Relaxed structures: P63/mmc RhTe(10-10) on Pmmn Cu3Al(100)

4 cells of RhTe(10-10) on 4 of Cu3Al(100), with [1-21-3] along [01-1]; the film is strained by +3.6% and −3.0% in the plane and +0.1% along its normal. The learned potential PET-MAD placed the film on the substrate, for up to three pairs of terminations. DFT then relaxed up to 6 Å on each side of the interface, with the rest of the substrate held and the rest of the film rigid, and the same atoms of each slab alone.

The interface (24 Al, 72 Cu, 32 Rh and 32 Te atoms), relaxed in r2SCAN+rVV10:
160
Lattice="4.4982 5.0961 0 -8.9964 10.1922 0 0 0 38.4" pbc="T T F"
Al -0.74 2.546 6.723
Al -5.239 7.642 6.723
Al -0.741 7.642 6.723
Al -5.239 12.738 6.723
Cu -2.994 3.82 6.816
Cu 1.505 3.82 6.816
Cu -0.745 5.094 6.815
Cu 3.753 5.094 6.815
Cu -2.99 6.368 6.815
Cu 1.508 6.368 6.815
Cu -7.492 8.916 6.816
Cu -2.993 8.916 6.816
Cu -5.243 10.19 6.815
Cu -0.745 10.19 6.815
Cu -7.488 11.464 6.815
Cu -2.99 11.464 6.815
Cu 0.72 2.546 8.893
Cu -1.522 3.812 8.887
Cu 2.976 3.812 8.887
Al -3.764 5.096 8.879
Al 0.734 5.096 8.879
Cu -1.52 6.379 8.889
Cu 2.978 6.379 8.889
Cu -3.778 7.642 8.893
Cu 0.72 7.642 8.893
Cu -6.02 8.908 8.887
Cu -1.522 8.908 8.887
Al -8.262 10.192 8.879
Al -3.764 10.192 8.879
Cu -6.018 11.475 8.889
Cu -1.52 11.475 8.889
Cu -3.778 12.738 8.893
Al -0.755 2.549 10.961
Cu -2.994 3.824 10.959
Cu 1.504 3.824 10.959
Cu -0.75 5.095 10.956
Cu 3.748 5.095 10.956
Cu -2.995 6.366 10.959
Cu 1.504 6.366 10.959
Al -5.253 7.645 10.961
Al -0.755 7.645 10.961
Cu -7.492 8.92 10.959
Cu -2.994 8.92 10.959
Cu -5.249 10.191 10.956
Cu -0.75 10.191 10.956
Cu -7.493 11.462 10.959
Cu -2.995 11.462 10.959
Al -5.253 12.741 10.961
Cu -1.53 3.812 13.042
Cu 2.954 3.806 13.04
Al -3.795 5.098 13.043
Cu 2.963 6.369 13.034
Cu -3.772 7.647 13.039
Cu 0.726 7.632 13.015
Cu -6.042 8.922 13.044
Cu -1.545 8.913 13.047
Cu 0.735 2.54 13.052
Al 0.713 5.08 13.053
Cu -1.544 6.364 13.051
Al -8.286 10.185 13.061
Al -3.788 10.193 13.054
Cu -6.04 11.467 13.051
Cu -1.548 11.463 13.053
Cu -3.765 12.737 13.058
Al -0.773 2.546 15.132
Cu -2.985 3.824 15.083
Cu 3.699 5.074 15.118
Cu -3.031 6.384 15.117
Cu 1.492 6.359 15.092
Al -5.276 7.658 15.094
Al -0.75 7.655 15.092
Cu -5.249 10.199 15.148
Cu -0.775 10.174 15.145
Cu -7.509 11.463 15.14
Al -5.255 12.768 15.142
Cu 1.52 3.81 15.168
Cu -0.765 5.065 15.15
Cu -7.495 8.93 15.151
Cu -3.006 8.942 15.163
Cu -3.024 11.461 15.158
Al -3.744 5.061 17.144
Cu -1.588 6.348 17.085
Cu 0.838 7.67 17.103
Cu -1.588 11.45 17.147
Cu -6.045 11.539 17.14
Cu 0.652 2.539 17.186
Al 0.736 5.108 17.174
Cu 2.957 6.371 17.164
Cu -3.829 7.649 17.165
Cu -6.064 8.904 17.221
Al -8.344 10.193 17.172
Cu -3.771 12.773 17.225
Cu -1.648 8.909 17.272
Cu -1.518 3.842 17.43
Al -3.82 10.267 17.411
Cu 3.009 3.815 17.483
Te -0.586 7.314 19.167
Rh -0.186 0.87 19.347
Rh 1.634 6.06 19.334
Rh -3.327 4.115 19.4
Te -4.897 6.314 19.4
Rh -4.354 8.954 19.38
Rh -4.768 11.886 19.389
Te 1.149 3.465 19.497
Te -6.699 10.211 19.457
Rh -0.841 5.014 20.396
Rh -2.429 12.845 20.369
Rh -1.743 9.159 20.483
Te -1.65 2.65 21.141
Te -4.771 14.084 21.098
Te -3.679 10.61 21.374
Te -2.516 6.755 21.571
Te 0.752 5.333 22.521
Te -7.185 11.744 22.538
Te -0.211 9.2 22.578
Te -5.917 7.975 22.682
Rh 1.708 7.587 23.545
Rh 2.831 3.691 23.615
Rh -5.136 10.281 23.647
Rh -3.998 6.358 23.701
Rh -7.931 9.523 23.719
Rh -0.011 3.167 23.803
Rh -1.126 7.032 23.772
Rh -2.319 10.875 23.815
Te -1.972 4.745 24.856
Te 3.651 6.019 24.856
Te -3.096 8.567 24.856
Te -4.221 12.389 24.856
Te 1.404 3.47 25.986
Te 0.279 7.292 25.986
Te -6.468 9.84 25.986
Te -0.846 11.114 25.986
Rh 0.557 1.247 27.174
Rh -3.38 4.418 27.173
Rh -0.568 5.069 27.174
Rh 2.243 5.692 27.173
Rh -4.504 8.24 27.173
Rh -1.693 8.891 27.174
Rh -5.629 12.062 27.173
Rh -2.817 12.713 27.174
Te -1.407 2.832 28.264
Te -2.531 6.654 28.264
Te -3.656 10.476 28.264
Te -4.78 14.298 28.264
Te 0.842 5.379 29.514
Te -5.905 7.927 29.514
Te -0.283 9.201 29.514
Te -7.03 11.749 29.514
Rh -0.051 3.111 30.475
Rh 2.858 3.822 30.476
Rh -3.889 6.37 30.476
Rh -1.175 6.933 30.475
Rh 1.734 7.644 30.476
Rh -7.923 9.481 30.475
Rh -5.013 10.192 30.476
Rh -2.3 10.755 30.475
Te -1.972 4.742 31.724
Te 3.651 6.016 31.724
Te -3.097 8.565 31.724
Te -4.221 12.387 31.724

The strained slab of P63/mmc RhTe(10-10) alone (32 Rh and 32 Te atoms), relaxed in r2SCAN+rVV10:
64
Lattice="4.4982 5.0961 0 -8.9964 10.1922 0 0 0 25.92" pbc="T T F"
Te 1.389 3.445 6.698
Te 0.265 7.267 6.698
Te -6.482 9.815 6.698
Te -0.86 11.089 6.698
Rh 0.575 1.26 7.94
Rh -3.418 4.354 7.942
Rh -0.549 5.082 7.94
Rh 2.205 5.628 7.941
Rh -4.542 8.176 7.942
Rh -1.674 8.904 7.94
Rh -5.667 11.998 7.942
Rh -2.798 12.726 7.94
Te -1.421 2.807 8.889
Te -2.546 6.629 8.889
Te -3.67 10.452 8.889
Te -4.795 14.274 8.889
Te 0.827 5.357 10.124
Te -5.92 7.905 10.124
Te -0.298 9.179 10.124
Te -7.045 11.727 10.124
Rh -0.019 3.133 11.236
Rh 2.793 3.762 11.234
Rh -3.954 6.31 11.233
Rh -1.143 6.954 11.236
Rh 1.669 7.584 11.233
Rh -7.891 9.503 11.237
Rh -5.079 10.133 11.233
Rh -2.268 10.777 11.237
Te -1.986 4.721 12.395
Te 3.637 5.995 12.395
Te -3.11 8.543 12.395
Te -4.235 12.365 12.395
Te 1.389 3.446 13.526
Te 0.265 7.268 13.526
Te -6.482 9.816 13.526
Te -0.86 11.09 13.526
Rh 0.542 1.222 14.714
Rh -3.394 4.393 14.713
Rh -0.582 5.044 14.714
Rh 2.229 5.667 14.713
Rh -4.518 8.215 14.713
Rh -1.707 8.866 14.714
Rh -5.643 12.037 14.713
Rh -2.831 12.688 14.714
Te -1.421 2.807 15.804
Te -2.545 6.629 15.804
Te -3.67 10.451 15.804
Te -4.794 14.273 15.804
Te 0.828 5.354 17.053
Te -5.919 7.902 17.053
Te -0.297 9.176 17.053
Te -7.044 11.724 17.053
Rh -0.065 3.086 18.015
Rh 2.844 3.797 18.016
Rh -3.903 6.345 18.016
Rh -1.189 6.908 18.015
Rh 1.72 7.619 18.016
Rh -7.937 9.456 18.015
Rh -5.028 10.167 18.016
Rh -2.314 10.73 18.015
Te -1.986 4.718 19.264
Te 3.637 5.992 19.264
Te -3.111 8.54 19.264
Te -4.235 12.362 19.264
